Relaxed structures: Y on InGaAs2(001)

The contact is strained to fit the semiconductor's face, in one or more orientations, and the learned potential PET-MAD chose the terminations. DFT then relaxed each cell, with the semiconductor's middle held.

A periodic cell with two interfaces (As37Ga16In16Y26), relaxed in r2SCAN:
95
Lattice="4.1541 4.1541 0 -8.3083 8.3083 0 3.3529 -3.6494 36.502" pbc="T T T"
As -2.077 4.154 0
As 2.077 4.154 0
As -6.231 8.308 0
As -2.077 8.308 0
In -2.077 2.077 1.597
In 2.077 2.077 1.597
In -6.231 6.231 1.597
In -2.077 6.231 1.597
As 0 2.077 3.195
As -4.154 6.231 3.195
As 0 6.231 3.195
As -4.154 10.385 3.195
Ga 0 0 4.557
Ga -4.154 4.154 4.557
Ga 0 4.154 4.557
Ga -4.154 8.308 4.557
As -2.068 8.246 5.931
As -2.085 4.137 5.99
As 2.058 4.231 6.013
As -6.259 8.295 6.023
In 3.341 2.134 7.179
In 0.049 2.158 7.39
In 0.864 6.315 7.582
In -5.649 6.106 7.652
Y -2.378 6.224 7.891
As 1.874 4.036 9.932
As -2.346 4.116 9.89
As -2.36 8.216 9.973
Y 3.896 1.982 10.22
As 1.791 -0.069 10.798
Y -0.262 2.034 10.839
Y -4.513 6.121 10.926
Y -0.106 6.19 11.034
Ga -2.069 4.348 12.337
Ga 2.171 3.444 12.36
Ga -3.012 8.539 12.387
Ga 4.899 2.973 12.85
As 2.029 5.901 13.128
As -0.548 8.377 13.153
Y 2.751 0.89 13.767
Y -0.032 3.767 14.309
Y -2.645 6.363 14.312
Y 3.449 4.445 15.142
Y -1.952 9.84 15.177
Y 0.749 7.164 15.465
As 3.795 1.884 16.26
Y 1.245 2.344 17.223
Y -4.071 7.619 17.282
Y -1.377 5.042 17.352
Y 5.051 2.768 18.63
Y 2.039 5.712 18.561
Y -0.721 8.452 18.715
As 3.121 3.88 20.462
Y 1.044 1.849 20.636
Y -3.962 7.359 20.67
As 0.398 6.723 20.789
Y -1.612 4.581 20.877
Y 4.654 2.426 22.349
As 2.567 0.352 22.365
Y 1.882 5.188 22.722
As -0.197 3.125 22.786
As -2.822 5.936 22.994
Y -0.7 7.972 23.163
In 0.553 0.855 24.388
Y 3.728 -0.84 24.586
As 5.771 1.24 24.558
Y -1.36 4.447 25.02
In 1.117 6.1 25.978
In 1.439 2.956 26.168
In -3.544 5.535 26.986
As 3.159 -0.612 27.264
Y 5.676 1.093 27.308
As -0.909 2.583 27.657
As -1.074 6.493 27.665
As 3.463 2.798 27.836
Ga -0.837 4.561 29.154
Ga 3.298 4.771 29.162
Ga -0.552 8.62 29.183
Ga 3.192 0.806 29.26
As 5.471 0.514 30.482
As 1.189 0.536 30.605
As 1.24 4.667 30.55
As -2.801 4.617 30.656
In 1.276 2.582 32.179
In 5.43 2.582 32.179
In -2.878 6.736 32.179
In 1.276 6.736 32.179
As 3.353 -1.572 33.777
As -0.801 2.582 33.777
As 3.353 2.582 33.777
As -0.801 6.736 33.777
Ga 3.353 0.505 35.139
Ga -0.801 4.659 35.139
Ga 3.353 4.659 35.139
Ga -0.801 8.813 35.139

A periodic cell with two interfaces (As56Ga25In24Y48), relaxed in r2SCAN:
153
Lattice="4.1541 4.1541 0 -12.4624 12.4624 0 -4.3219 3.3692 39.5728" pbc="T T T"
As -2.077 4.154 0
As 2.077 4.154 0
As -6.231 8.308 0
As -2.077 8.308 0
As -10.385 12.462 0
As -6.231 12.462 0
In -2.077 2.077 1.597
In -6.231 6.231 1.597
In -2.077 6.231 1.597
In -10.385 10.385 1.597
In -6.231 10.385 1.597
In -10.385 14.54 1.597
As 0 2.077 3.195
As -4.154 6.231 3.195
As 0 6.231 3.195
As -8.308 10.385 3.195
As -4.154 10.385 3.195
As -8.308 14.539 3.195
Ga -4.154 4.154 4.557
Ga 0 4.154 4.557
Ga -8.308 8.308 4.557
Ga -4.154 8.308 4.557
Ga -12.462 12.462 4.557
Ga -8.308 12.462 4.557
As -2.065 4.13 5.936
As 2.075 4.173 5.919
As -6.221 8.297 5.922
As -2.073 8.295 5.929
As -10.386 12.455 5.915
As -6.235 12.474 5.918
In -6.17 6.221 7.51
In -1.982 6.213 7.516
In -10.508 10.388 7.524
In -6.224 10.389 7.481
In -10.422 14.545 7.482
In -1.967 2.067 7.568
As -8.349 10.331 9.104
As 0.111 1.97 9.241
As -4.079 6.204 9.203
As 0.095 6.221 9.197
As -4.124 10.396 9.18
As -8.444 14.606 9.184
Ga -8.552 12.546 10.556
Ga 0.483 3.862 10.804
Ga -3.971 4.112 10.806
Ga -8.399 8.341 10.825
Ga -4.061 8.282 10.798
Y -10.59 10.439 11.203
Y -6.302 10.459 11.168
Y -1.846 6.112 11.315
Y -6.159 6.221 11.302
Y -1.836 1.99 11.375
Ga -11.243 13.534 11.611
Ga -9.525 15.507 11.55
Y -8.609 12.686 13.412
Y -4.08 8.151 13.609
Y 0.26 3.88 13.729
Y -4 4.153 13.651
Y -8.146 8.574 13.763
As -6.147 10.647 13.97
Y -12.512 12.33 14.027
As -10.4 10.393 14.101
As -1.785 6.106 14.247
As -6.235 6.14 14.256
As -1.966 2.096 14.414
As -10.405 14.33 15.002
Y -4.457 10.352 16.235
Y -6.603 12.608 16.254
Y -1.965 8.015 16.541
Y -9.953 11.863 16.621
Y -2.482 4.48 16.724
Y 0.573 5.601 16.78
Y -5.274 7.155 16.913
Y -12.55 14.428 16.962
Y -9.058 15.124 17.591
Y -7.702 9.28 18.288
Y -1.684 6.241 19.334
Y -4.189 9.785 19.284
Y -7.069 12.79 19.696
Y -4.857 5.359 19.782
Y -10.674 12.694 19.768
Y -11.547 16.143 19.883
Y -2.344 2.779 20.203
Y -8.611 10.069 21.591
Y -8.777 15.282 21.593
In -5.663 10.717 21.766
Y -6.67 7.38 22.036
Y -3.222 8.156 22.107
Y -0.868 5.584 22.301
As -10.638 17.197 22.78
Y -12.545 14.865 23.08
Y -4.168 4.869 23.197
Y -10.115 12.465 23.176
Y -6.868 13.206 23.756
As -4.743 7.559 24.439
As -4.467 11.879 24.476
Y -6.582 9.734 24.803
As -1.473 4.245 24.923
Y -9.156 15.884 25.06
Y 0.742 6.223 25.242
As -11.198 13.815 25.343
Y -2.693 9.907 25.441
Y -3.017 6.212 26.351
As -0.827 8.193 26.441
As -7.233 14.273 26.504
Y -9.272 12.164 26.723
Y -5.144 12.446 27.222
Y -12.624 15.302 27.199
As -10.431 17.191 27.287
As -7.132 10.314 27.603
In -4.487 9.021 27.987
Y -8.485 15.641 28.763
In -2.352 5.161 29.184
In -10.3 13.285 29.491
In -14.867 14.633 29.544
In -9.654 10.142 29.883
Y -6.648 7.01 29.991
Y -6.47 11.273 30.329
As -4.6 9.189 30.733
As -4.529 5.265 30.835
As -12.597 13.682 30.881
As -12.76 17.876 30.925
As -8.156 13.826 31.06
Ga -8.695 11.565 32.191
Ga -4.269 7.244 32.262
Ga -0.261 7.464 32.301
Ga -4.328 11.785 32.252
Ga -12.628 15.835 32.269
Ga -8.526 15.869 32.393
As -6.396 7.492 33.631
As -6.471 11.644 33.608
As -14.735 15.817 33.626
As -2.289 7.507 33.687
As -10.591 11.694 33.696
As -10.603 15.817 33.685
In -2.245 5.446 35.25
In -6.399 9.6 35.25
In -2.245 9.6 35.25
In -10.553 13.755 35.25
In -6.399 13.755 35.25
In -10.553 17.909 35.25
As -4.322 5.446 36.847
As -8.476 9.6 36.847
As -4.322 9.6 36.847
As -12.63 13.755 36.847
As -8.476 13.755 36.847
As -12.63 17.909 36.847
Ga -4.322 7.523 38.21
Ga -0.168 7.523 38.21
Ga -8.476 11.678 38.21
Ga -4.322 11.677 38.21
Ga -12.63 15.832 38.21
Ga -8.476 15.832 38.21

A periodic cell with two interfaces (As57Ga24In24Y42), relaxed in r2SCAN:
147
Lattice="4.1541 8.3083 0 -8.3083 8.3083 0 4.5716 0.2988 37.8535" pbc="T T T"
As -2.077 4.154 0
As 2.077 4.154 0
As -6.231 8.308 0
As -2.077 8.308 0
As 2.077 8.308 0
As -2.077 12.462 0
In -2.077 6.231 1.597
In 2.077 6.231 1.597
In -6.231 10.385 1.597
In -2.077 10.385 1.597
In 2.077 10.385 1.597
In -2.077 14.539 1.597
As 0 2.077 3.195
As -4.154 6.231 3.195
As 0 6.231 3.195
As -4.154 10.385 3.195
As 0 10.385 3.195
As -4.154 14.54 3.195
Ga 0 4.154 4.557
Ga -4.154 8.308 4.557
Ga 0 8.308 4.557
Ga 4.154 8.308 4.557
Ga -4.154 12.462 4.557
Ga 0 12.462 4.557
As -2.078 4.048 5.893
As 2.078 4.084 5.906
As -2.071 8.384 5.945
As 2.063 8.388 5.929
As -2.08 12.357 5.93
As -6.218 8.472 5.958
In -2.094 6.196 7.323
In -2.1 14.578 7.289
In 2.053 6.226 7.358
In -2.027 10.338 7.744
In 2.021 10.371 7.694
In -6.078 10.509 7.782
As -4.161 6.118 8.932
As -0.014 6.134 9.012
As 4.101 6.282 8.966
As 0.038 2.186 9.321
As 0.039 10.481 9.535
As -4.041 10.677 9.602
Y -1.938 12.714 10.078
Y -2.217 4.506 10.383
Ga 4.741 8.185 10.382
Ga 0.854 4.39 10.604
Ga -0.259 7.879 10.706
Y -4.249 8.116 10.845
Ga 3.373 4.793 10.875
Y -0.119 2.211 12.328
As 2.502 8.136 12.412
Y 0.182 10.034 12.518
Ga -1.828 7.312 12.626
As -1.061 13.028 12.749
As -5.834 9.33 12.803
Y -3.633 11.199 12.895
Y -3.3 15.055 12.974
Y 1.283 5.662 13.296
Y -2.453 4.653 13.957
Y -4.255 7.62 14.333
As 3.756 5.043 15.069
Ga -0.159 3.546 15.206
Y 2.608 8.889 15.242
Y 2.29 2.195 15.314
As 0.37 10.501 15.437
Y -1.602 12.61 15.517
Y -1.051 7.782 15.567
As -3.139 10.017 15.703
As -3.523 6.076 16.623
Y 1.401 5.372 16.874
Y 4.902 7.016 17.213
Y 1.998 12.023 17.4
Y -4.382 8.628 17.919
Y -0.999 10.123 18.04
Y -4.12 11.947 17.97
Y 0.679 2.082 18.14
Y 1.738 8.202 18.62
Y -1.07 13.39 19.074
Y -1.991 6.841 19.307
Y 0.416 4.957 20.356
Y 3.959 5.842 20.576
Y 1.423 11.444 20.789
Y -2.436 10.578 20.987
Y 2.584 2.81 21.166
Y 3.916 9.219 21.24
Y -1.103 16.099 21.156
Y 0.298 8.315 21.748
As -0.012 3.303 22.796
As -0.298 11.011 23.003
As 4.362 7.312 23.244
Y -1.775 5.635 23.287
Y -2.009 13.411 23.498
As 4.054 3.256 23.613
Y 2.054 5.456 23.719
As -4.137 7.288 23.719
Y 2.069 1.065 24.206
Y 2.128 9.842 24.347
As 0.071 7.454 24.525
Y -2.199 9.379 24.48
As 2.116 12.41 25.854
In 0.621 3.135 26.084
As -1.923 13.139 26.313
Y 0.428 14.576 26.273
In -0.267 11.005 26.471
Y 3.787 3.921 26.684
In 1.919 6.594 26.846
In -4.438 9.22 26.83
In 2.926 9.383 27.455
In 6.272 7.118 27.824
Y -1.536 8.686 28.342
Y 2.531 12.694 28.668
As 4.856 10.778 29.025
As 0.329 6.529 29.1
As 4.126 6.58 29.122
As -3.491 10.65 29.071
As 0.614 10.611 29.161
As 0.46 14.836 29.167
Ga 4.602 4.488 30.424
Ga 4.535 8.687 30.466
Ga 0.596 4.455 30.622
Ga 0.539 8.549 30.637
Ga -3.828 8.654 30.576
Ga 0.318 12.747 30.646
As 2.611 4.448 31.943
As -1.66 8.611 31.892
As 6.588 8.606 31.915
As -1.721 12.761 31.936
As 2.538 12.756 31.917
As 2.553 8.617 31.966
In 2.495 2.376 33.531
In -1.66 6.53 33.531
In 2.495 6.53 33.531
In 6.649 6.53 33.531
In -1.66 10.684 33.531
In 2.495 10.684 33.531
As 4.572 2.376 35.128
As 0.418 6.53 35.128
As 4.572 6.53 35.128
As 0.418 10.684 35.128
As 4.572 10.684 35.128
As 0.418 14.838 35.128
Ga 0.417 4.453 36.491
Ga 4.572 4.453 36.491
Ga -3.737 8.607 36.491
Ga 0.418 8.607 36.491
Ga 4.572 8.607 36.491
Ga 0.418 12.761 36.491
